Relaxed structures from a DFT study of the 180° domain wall on (21-30) in wurtzite Al0.667Ga0.333N

They can include metastable forms and reference structures, such as a clean host or a free molecule. Learned potentials proposed many of the starting structures, and made any amorphous part.

The alloy with the wall at one place (Al72Ga36N108), relaxed in r2SCAN+rVV10:
216
Lattice="10.0975 0 0 0 8.2715 0 0.017 2.9502 27.7172" pbc="T T T"
N 2.709 0.265 0.344
N 7.777 0.214 0.412
Al 9.68 0.244 0.377
Al 4.616 0.258 0.359
N 0.205 1.95 0.724
Al 2.118 1.984 0.736
N 5.16 2.002 0.712
Ga 7.147 1.977 0.737
N 2.725 5.535 1.409
Al 4.644 5.565 1.4
Ga 9.68 5.576 1.443
N 7.693 5.567 1.458
Ga 2.091 7.325 1.711
N 5.244 7.326 1.664
Al 7.133 7.327 1.726
N 0.156 7.375 1.742
N 2.712 2.599 2.418
Al 4.607 2.61 2.395
Ga 9.669 2.598 2.415
N 7.725 2.63 2.453
Al 2.134 4.37 2.75
N 5.212 4.371 2.742
N 0.251 4.37 2.764
Al 7.108 4.375 2.762
Ga 4.613 7.933 3.413
Al 9.665 7.935 3.442
N 7.762 7.961 3.405
N 2.674 7.937 3.464
N 0.216 1.391 3.786
Al 2.108 1.43 3.782
Al 7.134 1.43 3.787
N 5.239 1.469 3.767
Al 4.61 4.949 4.447
N 7.725 4.918 4.459
N 2.706 4.969 4.461
Ga 9.673 4.966 4.48
Al 2.087 6.736 4.789
N 5.214 6.695 4.769
Ga 7.153 6.744 4.8
N 0.181 6.784 4.806
N 2.716 2.015 5.474
Al 4.624 2.024 5.466
N 7.711 2.014 5.488
Ga 9.666 2.008 5.499
Al 2.124 3.78 5.82
N 5.222 3.788 5.811
Al 7.127 3.778 5.833
N 0.228 3.792 5.875
Ga 4.615 7.327 6.496
N 7.771 7.345 6.548
Al 9.671 7.335 6.511
N 2.669 7.359 6.47
Al 2.088 0.843 6.826
N 5.267 0.854 6.792
N 0.192 0.803 6.894
Al 7.157 0.834 6.854
N 2.737 4.33 7.518
Al 4.634 4.373 7.512
N 7.758 4.374 7.519
Al 9.66 4.366 7.536
N 0.145 6.127 7.836
Ga 2.094 6.134 7.857
N 5.245 6.119 7.881
Al 7.148 6.14 7.868
Ga 4.627 1.429 8.53
N 2.676 1.45 8.506
N 7.758 1.429 8.55
Al 9.662 1.433 8.555
N 0.173 3.199 8.893
Al 2.081 3.197 8.879
N 5.277 3.223 8.854
Al 7.171 3.2 8.889
N 2.74 6.711 9.594
Al 4.643 6.732 9.563
N 7.701 6.737 9.573
Ga 9.645 6.734 9.577
N 0.135 8.548 9.927
Ga 2.084 8.512 9.898
N 5.262 8.478 9.892
Al 7.158 8.517 9.909
N 2.652 3.779 10.586
Ga 4.618 3.794 10.586
N 7.773 3.792 10.588
Al 9.676 3.78 10.598
Al 2.086 5.548 10.921
N 5.27 5.586 10.912
Al 7.156 5.552 10.936
N 0.19 5.533 10.967
N 2.692 9.146 11.615
Ga 4.636 9.104 11.618
N 7.752 9.105 11.613
Al 9.65 9.11 11.624
Al 2.066 2.606 11.945
Al 7.179 2.609 11.945
N 0.166 2.597 11.957
N 5.293 2.615 11.959
N 2.702 6.14 12.596
Al 9.648 6.146 12.641
N 7.753 6.153 12.634
Ga 4.642 6.155 12.654
N 0.123 7.913 12.977
Ga 2.072 7.924 12.984
N 5.277 7.941 13.031
Al 7.161 7.921 12.976
N 2.679 3.141 13.645
N 7.782 3.22 13.638
Ga 4.62 3.191 13.688
Al 9.668 3.192 13.662
N 0.121 4.949 13.956
Ga 2.104 4.939 13.958
N 5.261 4.964 14.024
Al 7.178 4.966 13.981
Al 4.647 8.534 14.688
N 7.76 8.497 14.651
Al 9.664 8.543 14.656
N 2.736 8.551 14.67
N 0.192 1.995 14.97
Al 2.109 1.989 15.012
Ga 7.168 2.002 15.009
N 5.194 1.987 15.071
N 2.21 5.516 15.802
Ga 0.231 5.57 15.79
Al 5.349 5.567 15.799
N 7.269 5.559 15.78
Ga 2.808 7.288 16.128
N 4.795 7.311 16.117
Al 7.833 7.306 16.111
N 9.746 7.35 16.098
Ga 0.254 2.609 16.819
N 2.253 2.597 16.794
Al 5.316 2.616 16.834
N 7.236 2.63 16.853
Al 2.83 4.346 17.115
N 4.72 4.378 17.12
Al 7.838 4.374 17.116
N 9.719 4.383 17.174
Ga 0.284 7.927 17.81
Al 5.345 7.933 17.795
N 2.22 7.963 17.824
N 7.234 7.959 17.767
Al 2.827 9.708 18.149
Al 7.836 9.699 18.149
N 4.719 9.685 18.154
N 9.726 9.705 18.201
Al 0.302 4.947 18.839
N 2.198 4.918 18.813
N 7.207 4.949 18.797
Al 5.321 4.961 18.824
Ga 2.836 6.725 19.181
N 4.792 6.742 19.165
Ga 7.84 6.741 19.169
N 9.789 6.686 19.169
N 7.214 10.238 19.848
Al 0.297 10.283 19.865
N 2.202 10.27 19.855
Al 5.319 10.273 19.851
N 4.697 3.763 20.146
Al 2.794 3.77 20.195
Ga 7.871 3.768 20.181
N 9.835 3.779 20.204
Ga 0.29 7.329 20.888
N 2.236 7.346 20.917
Al 5.334 7.341 20.875
N 7.235 7.34 20.923
Al 2.829 9.107 21.216
N 4.728 9.105 21.215
Al 7.834 9.106 21.216
N 9.732 9.129 21.194
Al 0.292 4.375 21.909
N 2.203 4.374 21.899
Ga 5.33 4.371 21.887
N 7.28 4.39 21.919
Al 2.8 6.142 22.246
Al 7.871 6.145 22.235
N 4.687 6.172 22.204
N 9.766 6.12 22.272
Ga 0.3 9.7 22.925
N 2.254 9.696 22.915
Al 5.318 9.697 22.919
N 7.227 9.729 22.891
Al 2.811 3.195 23.254
N 4.705 3.175 23.285
Al 7.859 3.199 23.252
N 9.757 3.229 23.273
Al 0.287 6.726 23.948
Ga 5.34 6.742 23.94
N 7.286 6.699 23.928
N 2.185 6.759 23.921
Al 2.809 8.508 24.281
N 4.706 8.545 24.288
Ga 7.869 8.511 24.267
N 9.82 8.486 24.325
N 2.177 3.741 24.949
N 7.228 3.809 24.924
Al 0.288 3.774 24.971
Al 5.334 3.767 24.967
Ga 2.816 5.542 25.311
N 4.751 5.517 25.327
Al 7.864 5.542 25.294
N 9.761 5.528 25.273
Al 0.323 9.115 26.005
N 2.216 9.092 25.996
Al 5.302 9.111 25.995
N 7.177 9.104 25.977
Al 2.803 10.856 26.288
N 4.727 10.866 26.293
Ga 7.84 10.866 26.28
N 9.839 10.862 26.311
N 7.226 6.138 26.944
Ga 0.273 6.173 26.986
N 2.254 6.171 27.04
Al 5.314 6.168 26.991
Al 2.825 7.907 27.333
N 4.74 7.91 27.324
Ga 7.811 7.906 27.331
N 9.787 7.953 27.317
